Computed properties of Cs2HI (P4/mbm)

Cs2HI was built from Cs2HCl (P4/mbm; itself a randomly generated crystal) by replacing Cl by I.

We optimised the atoms and lattice with plane-wave PBE in GPAW, keeping the symmetry. We then ran the hybrid PBE0@PBE (GPAW) on the result. For comparison we relaxed it with the machine-learned potential SevenNet-l3i5+D3(BJ).

Computing times, on virtual CPUs of a shared server
Method | k-points | One run
PBE (GPAW) | 3×3×6 | 1.9 min on 2 CPUs
r2SCAN (VASP) | 3×3×6 | not given
PBE0@PBE (GPAW) | 2×2×4 | 76 s on 4 CPUs
SevenNet-l3i5+D3(BJ) | n/a | under 1 s on 1 CPU
One run is the wall time to compute the 8-atom cell from scratch, at fixed geometry with those k-points, plus any analysis of its bands, orbitals and charges, which differs between methods.

A machine-learned potential finds that this structure, once disturbed, distorts and gains at least 29 meV per atom. Spin-orbit coupling is left out of the properties listed below, though the crystal holds I. The formation energy's elemental references include the I2 molecule.

The crystal is tetragonal (P4/mbm). Its primitive cell in JSON:
{"lattice_angstrom": [[0.0, 6.3795, -6.3795], [0.0, 6.3795, 6.3795], [4.3875, 0.0, 0.0]], "species": ["H", "H", "I", "I", "Cs", "Cs", "Cs", "Cs"], "fractional": [[0.5, 0.0, 0.0], [0.0, 0.5, 0.0], [0.0, 0.0, 0.0], [0.5, 0.5, 0.0], [0.3298, 0.8298, 0.5], [0.8298, 0.6702, 0.5], [0.6702, 0.1702, 0.5], [0.1702, 0.3298, 0.5]]}

Property | Method and value
Band gap (eV) | PBE gives 2.93, PBE0@PBE gives 4.57
Formation energy (eV/atom) | PBE gives −0.860, SevenNet-l3i5+D3(BJ) gives −0.895
Volume per atom (Å³) | PBE gives 44.64, SevenNet-l3i5+D3(BJ) gives 44.08
Harmonic-mean electron mass (m_e) | PBE gives 0.639

In PBE the gap is indirect; the valence edge is mainly H s.

At 0 K, PBE finds a vibration that is very soft or unstable.